Relaxed structures: Pm-3m FeCo(110) on Fm-3m Au(100)

3 cells of FeCo(110) on 4 of Au(100), with [1-10] along [001]; the film is strained by +2.8% and −3.1% in the plane and +0.1% along its normal. The learned potential PET-MAD placed the film on the substrate, for up to three pairs of terminations. DFT then relaxed up to 6 Å on each side of the interface, with the rest of the substrate held and the rest of the film rigid, and the same atoms of each slab alone.

The interface (24 Au, 18 Co and 18 Fe atoms), relaxed in r2SCAN+rVV10:
60
Lattice="2.9074 2.9074 0 -5.8147 5.8147 0 0 0 35.84" pbc="T T F"
Au -1.451 4.355 6.632
Au 1.456 4.355 6.632
Au -4.358 7.262 6.632
Au -1.451 7.262 6.632
Au 0.001 2.9 8.669
Au -2.906 5.807 8.669
Au 0.001 5.807 8.669
Au -2.906 8.715 8.669
Au -1.447 1.457 10.737
Au -4.354 4.364 10.737
Au -1.447 4.364 10.737
Au -4.354 7.271 10.737
Au 0.014 0.015 12.766
Au -2.901 2.902 12.755
Au 0.008 2.904 12.764
Au -2.898 5.833 12.758
Au 1.481 1.487 14.805
Au 1.456 4.347 14.801
Au -4.331 4.383 14.776
Au -1.464 4.35 14.766
Au -2.841 5.871 16.846
Au -0.061 2.9 16.862
Au -0.048 5.752 16.851
Au -5.719 5.853 16.873
Fe -0.043 1.514 19.08
Fe -1.927 3.512 19.072
Fe -3.959 5.358 19.076
Co 0.465 3.99 19.157
Co -1.485 5.887 19.162
Co -3.456 7.776 19.166
Co -1 2.5 21.102
Fe 1.412 2.975 21.087
Co -2.945 4.43 21.101
Fe -0.513 4.925 21.093
Co -4.895 6.357 21.105
Fe -2.47 6.841 21.094
Fe -0.038 1.524 23.114
Fe -1.974 3.464 23.113
Co 0.448 3.947 23.117
Fe -3.915 5.398 23.114
Co -1.491 5.885 23.119
Co -3.431 7.822 23.117
Co -1.008 2.491 25.123
Fe 1.415 2.976 25.123
Co -2.946 4.43 25.123
Fe -0.524 4.914 25.123
Co -4.885 6.368 25.123
Fe -2.462 6.852 25.123
Fe -0.039 1.522 27.126
Fe -1.977 3.461 27.126
Co 0.445 3.945 27.126
Fe -3.916 5.399 27.126
Co -1.493 5.883 27.126
Co -3.431 7.822 27.126
Co -1.008 2.491 29.128
Fe 1.415 2.976 29.128
Co -2.946 4.43 29.128
Fe -0.524 4.914 29.128
Co -4.885 6.368 29.128
Fe -2.462 6.852 29.128

The strained slab of Pm-3m FeCo(110) alone (18 Co and 18 Fe atoms), relaxed in r2SCAN+rVV10:
36
Lattice="2.9074 2.9074 0 -5.8147 5.8147 0 0 0 23.04" pbc="T T F"
Fe -0.025 1.536 6.501
Fe -1.963 3.474 6.501
Fe -3.902 5.412 6.501
Co 0.46 3.959 6.599
Co -1.479 5.897 6.599
Co -3.417 7.835 6.599
Co -0.993 2.506 8.517
Fe 1.43 2.991 8.496
Co -2.931 4.444 8.517
Fe -0.508 4.929 8.496
Co -4.869 6.383 8.517
Fe -2.447 6.867 8.496
Fe -0.027 1.534 10.518
Fe -1.965 3.472 10.518
Co 0.458 3.957 10.527
Fe -3.903 5.41 10.518
Co -1.481 5.895 10.527
Co -3.419 7.833 10.526
Co -0.995 2.504 12.521
Fe 1.427 2.988 12.521
Co -2.934 4.442 12.521
Fe -0.511 4.926 12.521
Co -4.872 6.38 12.521
Fe -2.449 6.865 12.521
Fe -0.026 1.535 14.524
Fe -1.964 3.473 14.524
Co 0.458 3.957 14.524
Fe -3.903 5.411 14.524
Co -1.48 5.896 14.524
Co -3.418 7.834 14.524
Co -0.995 2.504 16.526
Fe 1.427 2.988 16.526
Co -2.934 4.442 16.526
Fe -0.511 4.926 16.526
Co -4.872 6.38 16.526
Fe -2.449 6.865 16.526
